Relaxed structures: P6/mmm Li3N(10-10) on R-3c Al2O3(11-23)

3 cells of Li3N(10-10) on 1 of Al2O3(11-23), with [1-21-3] along [01-1-1]; the film is strained by +0.5% and −3.4% in the plane and +0.7% along its normal. The learned potential PET-MAD placed the film on the substrate, for up to three pairs of terminations. DFT then relaxed up to 6 Å on each side of the interface, with the rest of the substrate held and the rest of the film rigid, and the same atoms of each slab alone.

The interface (32 Al, 72 Li, 24 N and 48 O atoms), relaxed in r2SCAN+rVV10:
176
Lattice="5.1145 0 0 2.2049 7.9246 0 0 0 53.76" pbc="T T F"
Al 4.416 0.337 6.529
O 2.74 0.616 6.538
O 3.431 3.357 6.698
O 4.097 5.739 6.723
O 6.19 3.881 6.809
Al 2.481 4.957 6.883
O 0.41 1.463 7.036
Al 2.046 2.3 7.023
O 6.714 6.601 6.955
Al 4.71 4.222 7.714
Al 4.776 6.993 7.736
O 2.776 4.918 8.707
O 3.492 7.645 8.844
Al 5.369 1.388 8.896
O 2.008 2.165 8.865
O 3.901 0.231 8.969
O 5.398 5.72 9.011
Al 2.025 6.515 9.089
O 4.568 3.009 9.183
Al 2.791 3.528 9.851
Al 2.469 0.737 10.08
O 0.639 1.24 10.745
O 1.324 4.016 10.903
Al 5.324 5.634 10.904
O 1.999 6.443 10.903
O 3.206 2.07 11.137
Al 4.996 2.879 11.136
O 3.881 4.497 11.137
O 4.556 7.27 11.306
Al 2.766 7.768 11.944
Al 2.439 5.013 12.176
O 5.763 5.512 12.814
O 4.234 0.361 12.983
Al 3.119 1.978 12.984
O 4.909 2.788 12.983
O 1.676 0.841 13.217
O 3.206 6.339 13.217
Al 4.996 7.148 13.217
O 2.351 3.615 13.387
Al 5.676 4.113 14.024
Al 5.348 1.358 14.257
O 3.558 1.856 14.895
O 4.234 4.63 15.064
Al 3.119 6.247 15.065
O 4.909 7.057 15.064
O 1.001 2.683 15.298
Al 2.791 3.492 15.297
O 1.676 5.11 15.298
O 2.352 7.884 15.467
Al 3.471 0.457 16.105
Al 5.348 5.627 16.338
O 3.558 6.125 16.976
O 2.029 0.974 17.145
Al 0.914 2.592 17.145
O 2.704 3.401 17.145
O 4.589 1.461 17.376
O 6.125 6.943 17.358
Al 2.8 7.769 17.38
O 5.265 4.221 17.555
Al 3.486 4.719 18.19
Al 3.143 1.976 18.421
O 1.356 2.463 19.112
O 2.036 5.234 19.249
Al 6.061 6.832 19.175
O 2.694 7.668 19.225
O 4.612 5.712 19.448
O 3.078 0.548 19.543
O 3.92 3.282 19.492
Al 5.695 4.092 19.517
Al 1.205 1.088 20.351
Al 3.197 6.222 20.508
O 6.507 6.761 21.209
Al 3.428 0.437 21.319
O 4.884 1.501 21.409
Al 3.841 3.223 21.373
O 5.542 4.055 21.39
O 3.989 7.54 21.444
O 2.466 2.012 21.642
O 3.039 4.832 21.748
Al 6.474 5.303 22.303
Li 0.729 2.521 22.655
Li 3.04 7.692 22.982
Li 2.863 1.794 23.48
Li 3.239 4.557 23.798
N 6.641 5.699 24.072
N 4.238 2.945 24.207
Li 5.306 7.066 24.294
N 1.784 0.482 24.498
Li 5.397 1.573 24.792
Li 5.594 4.217 24.754
Li 2.77 6.93 25.204
Li 2.935 1.789 25.494
Li 4.197 3.317 26.28
Li 6.55 5.593 26.299
Li 1.803 0.294 26.423
Li 4.319 0.412 27.418
Li 1.601 3.031 27.441
N 5.412 4.381 27.424
Li 4.063 5.68 27.415
N 2.708 6.97 27.363
N 2.966 1.729 27.46
Li 1.74 0.4 28.438
Li 4.18 3.042 28.438
Li 6.62 5.683 28.438
Li 2.962 1.719 29.497
Li 5.402 4.361 29.497
Li 2.727 7.002 29.497
N 1.74 0.4 30.543
Li 5.517 1.721 30.542
N 4.18 3.041 30.543
Li 2.843 4.362 30.542
N 6.62 5.683 30.543
Li 5.282 7.004 30.542
Li 2.96 1.721 31.587
Li 5.4 4.363 31.587
Li 2.725 7.004 31.587
Li 1.742 0.398 32.645
Li 4.182 3.04 32.645
Li 6.622 5.681 32.645
Li 4.298 0.4 33.691
N 2.96 1.72 33.691
Li 1.623 3.042 33.691
N 5.4 4.362 33.691
Li 4.062 5.683 33.691
N 2.725 7.003 33.691
Li 1.74 0.4 34.735
Li 4.18 3.042 34.735
Li 6.62 5.683 34.735
Li 2.962 1.719 35.794
Li 5.402 4.361 35.794
Li 2.727 7.002 35.794
N 1.74 0.4 36.84
Li 5.517 1.721 36.839
N 4.18 3.041 36.84
Li 2.843 4.362 36.839
N 6.62 5.683 36.84
Li 5.282 7.004 36.839
Li 2.96 1.721 37.883
Li 5.4 4.363 37.883
Li 2.725 7.004 37.883
Li 1.742 0.398 38.942
Li 4.182 3.04 38.942
Li 6.622 5.681 38.942
Li 4.298 0.4 39.987
N 2.96 1.72 39.988
Li 1.623 3.042 39.987
N 5.4 4.362 39.988
Li 4.062 5.683 39.987
N 2.725 7.003 39.988
Li 1.74 0.4 41.031
Li 4.18 3.042 41.031
Li 6.62 5.683 41.031
Li 2.962 1.719 42.09
Li 5.402 4.361 42.09
Li 2.727 7.002 42.09
N 1.738 0.401 43.113
Li 5.515 1.722 43.115
N 4.178 3.043 43.113
Li 2.84 4.364 43.115
N 6.618 5.684 43.113
Li 5.28 7.006 43.115
Li 2.951 1.723 44.155
Li 5.39 4.365 44.155
Li 2.716 7.006 44.155
Li 1.74 0.394 45.19
Li 4.18 3.036 45.19
Li 6.62 5.677 45.19
N 2.958 1.72 46.221
N 5.398 4.361 46.221
N 2.723 7.003 46.221
Li 4.296 0.401 46.282
Li 1.622 3.042 46.282
Li 4.061 5.684 46.282
Li 1.74 0.397 47.281
Li 4.179 3.039 47.281
Li 6.619 5.68 47.281

The strained slab of P6/mmm Li3N(10-10) alone (72 Li and 24 N atoms), relaxed in r2SCAN+rVV10:
96
Lattice="5.1145 0 0 2.2049 7.9246 0 0 0 38.4" pbc="T T F"
Li 2.957 1.72 7.185
Li 5.402 4.369 7.187
Li 2.724 7.007 7.187
N 1.736 0.405 8.243
Li 5.513 1.726 8.181
N 4.178 3.047 8.243
Li 2.841 4.368 8.181
N 6.615 5.688 8.242
Li 5.276 7.007 8.184
Li 2.952 1.725 9.277
Li 5.395 4.361 9.28
Li 2.714 7.01 9.28
Li 1.74 0.399 10.309
Li 4.178 3.04 10.31
Li 6.617 5.682 10.308
N 5.399 4.364 11.35
Li 4.06 5.684 11.349
N 2.724 7.006 11.35
Li 4.296 0.402 11.354
N 2.96 1.724 11.351
Li 1.621 3.042 11.354
Li 1.738 0.401 12.372
Li 4.178 3.043 12.372
Li 6.618 5.684 12.372
Li 2.96 1.72 13.431
Li 5.4 4.361 13.431
Li 2.725 7.003 13.431
N 1.738 0.4 14.477
Li 5.516 1.722 14.476
N 4.178 3.042 14.477
Li 2.841 4.363 14.476
N 6.618 5.683 14.477
Li 5.28 7.005 14.476
Li 2.958 1.722 15.52
Li 5.398 4.364 15.52
Li 2.723 7.005 15.52
Li 1.74 0.399 16.579
Li 4.18 3.041 16.579
Li 6.62 5.682 16.579
Li 4.296 0.401 17.624
N 2.958 1.721 17.625
Li 1.621 3.042 17.624
N 5.398 4.363 17.625
Li 4.061 5.684 17.624
N 2.723 7.004 17.625
Li 1.738 0.401 18.668
Li 4.178 3.043 18.668
Li 6.618 5.684 18.668
Li 2.96 1.72 19.727
Li 5.4 4.361 19.727
Li 2.725 7.003 19.727
N 1.738 0.4 20.773
Li 5.516 1.722 20.772
N 4.178 3.042 20.773
Li 2.841 4.363 20.772
N 6.618 5.683 20.773
Li 5.28 7.005 20.772
Li 2.958 1.722 21.816
Li 5.398 4.364 21.816
Li 2.723 7.005 21.816
Li 1.74 0.399 22.875
Li 4.18 3.041 22.875
Li 6.62 5.682 22.875
Li 4.296 0.401 23.92
N 2.958 1.721 23.921
Li 1.621 3.042 23.92
N 5.398 4.363 23.921
Li 4.061 5.684 23.92
N 2.723 7.004 23.921
Li 1.738 0.401 24.964
Li 4.178 3.043 24.964
Li 6.618 5.684 24.964
Li 2.96 1.72 26.023
Li 5.4 4.361 26.023
Li 2.725 7.003 26.023
N 1.736 0.402 27.047
Li 5.513 1.723 27.048
N 4.176 3.044 27.047
Li 2.838 4.365 27.048
N 6.616 5.685 27.047
Li 5.278 7.006 27.048
Li 2.949 1.724 28.088
Li 5.388 4.366 28.088
Li 2.714 7.007 28.088
Li 1.739 0.395 29.123
Li 4.178 3.037 29.123
Li 6.618 5.678 29.123
Li 4.295 0.402 30.216
N 2.956 1.721 30.154
Li 1.62 3.043 30.216
N 5.396 4.362 30.154
Li 4.06 5.685 30.216
N 2.721 7.004 30.154
Li 1.738 0.398 31.215
Li 4.178 3.04 31.215
Li 6.617 5.681 31.215
